Relaxed structures: I-42d ZnSnAs2(110) on C2/m As2Te3(201)

3 cells of ZnSnAs2(110) on 3 of As2Te3(201), with [001] along [010]; the film is strained by +3.8% and +3.0% in the plane and −1.8% along its normal. The learned potential PET-MAD placed the film on the substrate, for up to three pairs of terminations. DFT then relaxed up to 6 Å on each side of the interface, with the rest of the substrate held and the rest of the film rigid, and the same atoms of each slab alone.

The interface (114 As, 33 Sn, 72 Te and 33 Zn atoms), relaxed in r2SCAN+rVV10:
252
Lattice="-12.0649 0 0 -6.0325 -12.8839 0 0 0 57.6" pbc="T T F"
Te -14.069 -12.171 6.803
Te -10.047 -12.171 6.803
Te -6.025 -12.171 6.803
Te -16.081 -8.785 7.361
Te -12.059 -8.785 7.361
Te -8.037 -8.785 7.361
Te -14.081 -5.152 8.061
Te -10.06 -5.152 8.061
Te -6.038 -5.152 8.061
As -12.053 -1.547 8.106
As -8.032 -1.547 8.106
As -4.01 -1.547 8.106
As -16.088 -11.185 8.647
As -12.067 -11.185 8.647
As -8.045 -11.185 8.647
As -14.078 -8.048 9.242
As -10.057 -8.048 9.242
As -6.035 -8.048 9.242
As -12.061 -4.759 9.843
As -8.04 -4.759 9.843
As -4.018 -4.759 9.843
Te -10.043 -1.137 9.849
Te -6.021 -1.137 9.849
Te -2 -1.137 9.849
Te -14.07 -10.426 10.537
Te -10.048 -10.426 10.537
Te -6.026 -10.426 10.537
Te -12.059 -7.056 11.13
Te -8.038 -7.056 11.13
Te -4.016 -7.056 11.13
Te -10.054 -3.829 12.45
Te -6.032 -3.829 12.45
Te -2.011 -3.829 12.45
Te -12.065 -0.462 13.093
Te -8.043 -0.462 13.093
Te -4.022 -0.462 13.093
As -14.076 -6.161 13.689
As -10.054 -6.161 13.689
As -6.032 -6.161 13.689
Te -16.087 -9.829 13.834
Te -12.065 -9.829 13.834
Te -8.043 -9.829 13.834
As -12.065 -2.903 14.371
As -8.043 -2.903 14.371
As -4.022 -2.903 14.371
As -16.087 -12.614 14.943
As -12.065 -12.614 14.943
As -8.043 -12.614 14.943
Te -12.065 -5.688 15.48
Te -8.043 -5.688 15.48
Te -4.022 -5.688 15.48
As -14.076 -9.356 15.625
As -10.054 -9.356 15.625
As -6.032 -9.356 15.625
Te -10.054 -2.171 16.221
Te -6.032 -2.171 16.221
Te -2.011 -2.171 16.221
Te -14.076 -11.688 16.863
Te -10.054 -11.688 16.863
Te -6.032 -11.688 16.863
Te -12.065 -8.456 18.131
Te -8.043 -8.456 18.131
Te -4.022 -8.456 18.131
Te -14.076 -5.089 18.774
Te -10.054 -5.089 18.774
Te -6.032 -5.089 18.774
As -16.087 -10.788 19.369
As -12.065 -10.788 19.369
As -8.043 -10.788 19.369
Te -12.065 -1.572 19.515
Te -8.043 -1.572 19.515
Te -4.022 -1.572 19.515
As -14.076 -7.53 20.052
As -10.054 -7.53 20.052
As -6.032 -7.53 20.052
As -12.065 -4.357 20.623
As -8.043 -4.357 20.623
As -4.022 -4.357 20.623
Te -14.076 -10.315 21.16
Te -10.054 -10.315 21.16
Te -6.032 -10.315 21.16
As -10.054 -1.099 21.306
As -6.032 -1.099 21.306
As -2.011 -1.099 21.306
Te -12.065 -6.798 21.901
Te -8.043 -6.798 21.901
Te -4.022 -6.798 21.901
Te -10.054 -3.431 22.544
Te -6.032 -3.431 22.544
Te -2.011 -3.431 22.544
Te -8.077 -0.207 23.846
Te -4.072 -0.233 23.832
Te -11.993 -0.269 23.906
Te -8.071 -9.7 24.424
Te -12.137 -9.749 24.533
Te -16.199 -9.804 24.603
Te -14.16 -6.294 24.969
As -8.059 -2.583 25.013
Te -9.954 -6.164 25.069
As -12.112 -2.637 25.129
Te -6.006 -6.239 25.164
As -4.019 -3.014 25.448
As -8.212 -12.202 25.567
As -16.232 -12.29 25.747
As -11.935 -12.324 25.694
As -10.081 -9.095 26.124
As -5.952 -9.042 26.549
As -14.041 -9.148 26.591
As -12.143 -5.571 26.6
As -3.974 -5.284 26.626
Te -10.061 -2.227 26.837
As -8.013 -5.609 26.871
Te -6.089 -2.145 26.929
Te -2.003 -2.123 26.989
Te -9.999 -11.452 27.484
Te -6.174 -11.519 27.617
Te -13.877 -11.492 27.982
Te -12.189 -7.721 28.051
Te -3.992 -8.196 28.362
Te -8.14 -7.742 28.419
As -10.601 -5.114 30.112
As -4.842 -4.908 30.11
As -4.697 -0.841 30.117
As -10.682 -0.784 30.155
As -10.725 -9.344 30.305
Sn -12.181 -11.572 30.491
Zn -5.985 -11.593 30.484
As -4.89 -9.309 30.555
Sn -6.342 -7.058 30.594
Zn -11.9 -7.109 30.751
Sn -11.92 -3.03 30.78
Zn -5.955 -2.789 30.797
As -7.793 -11.622 32.198
As -13.852 -7.275 32.215
Zn -3.373 -0.724 32.189
Sn -3.319 -5.067 32.274
Zn -9.419 -5.032 32.306
As -7.873 -3.013 32.279
Sn -9.277 -9.412 32.443
Zn -15.28 -9.312 32.373
As -1.888 -2.805 32.386
Sn -9.296 -0.768 32.387
As -13.909 -11.405 32.459
As -7.978 -7.079 32.61
As -4.832 -9.264 34.274
As -10.889 -4.953 34.296
As -4.798 -0.68 34.252
Zn -12.33 -11.535 34.385
Sn -6.285 -11.525 34.368
Sn -12.327 -7.205 34.379
Zn -6.279 -7.19 34.417
Zn -12.372 -2.908 34.37
Sn -6.282 -2.911 34.382
As -10.89 -9.468 34.522
As -4.816 -5.147 34.46
As -10.878 -0.876 34.492
As -13.88 -11.613 36.319
As -7.847 -7.318 36.319
As -1.815 -3.024 36.319
Sn -15.335 -9.359 36.405
Zn -9.338 -9.358 36.408
Sn -9.302 -5.064 36.405
Zn -3.305 -5.063 36.408
Zn -9.338 -0.769 36.408
Sn -3.27 -0.77 36.405
As -7.855 -11.399 36.497
As -13.887 -7.104 36.497
As -7.855 -2.81 36.497
Sn -12.319 -11.508 38.439
Zn -6.321 -11.502 38.439
As -10.873 -9.252 38.35
Zn -12.353 -7.207 38.439
Sn -6.287 -7.213 38.439
As -4.84 -4.957 38.35
Sn -12.319 -2.918 38.439
Zn -6.321 -2.913 38.439
As -10.873 -0.663 38.35
As -4.83 -9.465 38.526
As -10.862 -5.17 38.526
As -4.83 -0.876 38.526
As -7.847 -11.613 40.381
As -13.88 -7.318 40.381
As -7.847 -3.024 40.381
Zn -15.37 -9.358 40.471
Sn -9.302 -9.359 40.468
Zn -9.338 -5.063 40.471
Sn -3.27 -5.064 40.468
Sn -9.302 -0.77 40.468
Zn -3.305 -0.769 40.471
As -13.887 -11.399 40.559
As -7.855 -7.104 40.559
As -1.822 -2.81 40.559
As -4.84 -9.252 42.413
As -10.873 -4.957 42.413
As -4.84 -0.663 42.413
Zn -12.353 -11.502 42.502
Sn -6.287 -11.508 42.502
Sn -12.319 -7.213 42.502
Zn -6.321 -7.207 42.502
Zn -12.353 -2.913 42.502
Sn -6.287 -2.918 42.502
As -10.862 -9.465 42.589
As -4.83 -5.17 42.589
As -10.862 -0.876 42.589
As -13.88 -11.613 44.444
As -7.847 -7.318 44.444
As -1.815 -3.024 44.444
Sn -15.335 -9.359 44.53
Zn -9.338 -9.358 44.534
Sn -9.302 -5.064 44.53
Zn -3.305 -5.063 44.534
Zn -9.338 -0.769 44.534
Sn -3.27 -0.77 44.53
As -7.855 -11.399 44.622
As -13.887 -7.104 44.622
As -7.855 -2.81 44.622
Zn -6.303 -11.51 46.543
As -10.856 -9.261 46.46
Zn -12.335 -7.215 46.543
As -4.823 -4.966 46.46
Zn -6.303 -2.921 46.543
As -10.856 -0.672 46.46
Sn -12.321 -11.505 46.564
Sn -6.289 -7.21 46.564
Sn -12.321 -2.916 46.564
As -4.818 -9.456 46.664
As -10.851 -5.161 46.664
As -4.818 -0.867 46.664
As -7.888 -11.643 48.49
As -13.92 -7.349 48.49
As -7.888 -3.054 48.49
Sn -9.289 -9.371 48.606
Sn -3.257 -5.076 48.606
Sn -9.289 -0.781 48.606
As -13.902 -11.402 48.687
Zn -15.43 -9.379 48.697
As -7.869 -7.107 48.687
Zn -9.398 -5.084 48.697
As -1.837 -2.813 48.687
Zn -3.365 -0.789 48.697
Zn -11.95 -11.596 50.145
Zn -5.917 -7.301 50.145
Zn -11.95 -3.007 50.145
Sn -5.9 -11.436 50.151
Sn -11.932 -7.142 50.151
Sn -5.9 -2.847 50.151
As -10.77 -9.43 50.774
As -4.662 -9.302 50.81
As -4.737 -5.136 50.774
As -10.694 -5.007 50.81
As -10.77 -0.841 50.774
As -4.662 -0.713 50.81

The strained slab of I-42d ZnSnAs2(110) alone (66 As, 33 Sn and 33 Zn atoms), relaxed in r2SCAN+rVV10:
132
Lattice="-12.0649 0 0 -6.0325 -12.8839 0 0 0 34.56" pbc="T T F"
As -4.657 -9.406 6.929
As -10.689 -5.112 6.928
As -4.657 -0.817 6.929
As -10.764 -9.279 6.99
As -4.731 -4.984 6.99
As -10.764 -0.689 6.99
Sn -11.918 -11.571 7.626
Zn -5.871 -11.414 7.634
Sn -5.886 -7.276 7.625
Zn -11.904 -7.119 7.634
Sn -11.918 -2.981 7.625
Zn -5.871 -2.825 7.634
Zn -9.397 -5.019 9.05
As -7.847 -11.6 9.062
Zn -15.429 -9.314 9.05
As -13.879 -7.306 9.062
As -7.847 -3.011 9.061
Zn -3.364 -0.725 9.05
As -13.934 -11.364 9.248
Sn -9.28 -9.352 9.152
As -7.901 -7.07 9.248
Sn -3.248 -5.058 9.152
As -1.869 -2.775 9.248
Sn -9.28 -0.763 9.152
As -4.813 -9.262 11.084
As -10.845 -4.968 11.084
As -4.813 -0.673 11.084
Zn -12.32 -11.49 11.201
Sn -6.284 -11.503 11.194
Sn -12.316 -7.209 11.194
Zn -6.288 -7.196 11.201
Zn -12.32 -2.901 11.201
Sn -6.284 -2.914 11.194
As -10.847 -9.441 11.287
As -4.814 -5.146 11.287
As -10.847 -0.851 11.287
As -13.869 -11.606 13.13
As -7.837 -7.312 13.13
As -1.804 -3.017 13.13
Sn -15.324 -9.352 13.216
Zn -9.328 -9.351 13.219
Sn -9.292 -5.058 13.216
Zn -3.295 -5.056 13.219
Zn -9.328 -0.762 13.219
Sn -3.259 -0.763 13.216
As -7.844 -11.392 13.308
As -13.877 -7.098 13.308
As -7.844 -2.803 13.308
Sn -12.309 -11.501 15.25
Zn -6.31 -11.495 15.25
As -10.862 -9.245 15.161
Zn -12.343 -7.201 15.25
Sn -6.276 -7.206 15.25
As -4.83 -4.951 15.161
Sn -12.309 -2.912 15.25
Zn -6.31 -2.906 15.25
As -10.862 -0.656 15.161
As -4.819 -9.458 15.338
As -10.852 -5.164 15.338
As -4.819 -0.869 15.338
As -7.837 -11.606 17.192
As -13.869 -7.312 17.192
As -7.837 -3.017 17.192
Zn -15.36 -9.351 17.282
Sn -9.292 -9.352 17.279
Zn -9.327 -5.056 17.282
Sn -3.259 -5.058 17.279
Sn -9.292 -0.763 17.279
Zn -3.295 -0.762 17.282
As -13.877 -11.392 17.371
As -7.844 -7.098 17.371
As -1.812 -2.803 17.371
As -4.83 -9.245 19.224
As -10.862 -4.951 19.224
As -4.83 -0.656 19.224
Zn -12.343 -11.495 19.313
Sn -6.276 -11.501 19.313
Sn -12.309 -7.206 19.313
Zn -6.31 -7.201 19.313
Zn -12.343 -2.906 19.313
Sn -6.276 -2.912 19.313
As -10.851 -9.458 19.4
As -4.819 -5.164 19.4
As -10.851 -0.869 19.4
As -13.869 -11.606 21.255
Sn -15.324 -9.352 21.341
Zn -9.328 -9.351 21.345
As -7.837 -7.312 21.255
Sn -9.292 -5.058 21.341
Zn -3.295 -5.056 21.345
As -1.804 -3.017 21.255
Zn -9.328 -0.762 21.345
Sn -3.259 -0.763 21.341
As -7.844 -11.392 21.433
As -13.877 -7.098 21.433
As -7.844 -2.803 21.433
As -10.845 -9.254 23.271
As -4.813 -4.96 23.271
As -10.845 -0.665 23.271
Sn -12.311 -11.498 23.375
Zn -6.292 -11.503 23.354
Zn -12.325 -7.209 23.354
Sn -6.278 -7.203 23.375
Sn -12.311 -2.909 23.375
Zn -6.292 -2.914 23.354
As -4.808 -9.449 23.475
As -10.84 -5.154 23.475
As -4.808 -0.86 23.475
As -7.877 -11.636 25.301
As -13.91 -7.342 25.301
As -7.877 -3.047 25.301
Sn -9.279 -9.364 25.417
Sn -3.246 -5.069 25.417
Sn -9.279 -0.775 25.417
As -13.891 -11.395 25.498
Zn -15.42 -9.372 25.508
As -7.859 -7.1 25.498
Zn -9.387 -5.077 25.508
As -1.826 -2.806 25.498
Zn -3.355 -0.782 25.508
Zn -11.939 -11.589 26.956
Sn -5.889 -11.43 26.962
Zn -5.907 -7.295 26.956
Sn -11.922 -7.135 26.962
Zn -11.939 -3 26.956
Sn -5.889 -2.84 26.962
As -10.759 -9.424 27.585
As -4.651 -9.295 27.621
As -4.727 -5.129 27.585
As -10.684 -5 27.621
As -10.759 -0.834 27.585
As -4.651 -0.706 27.621
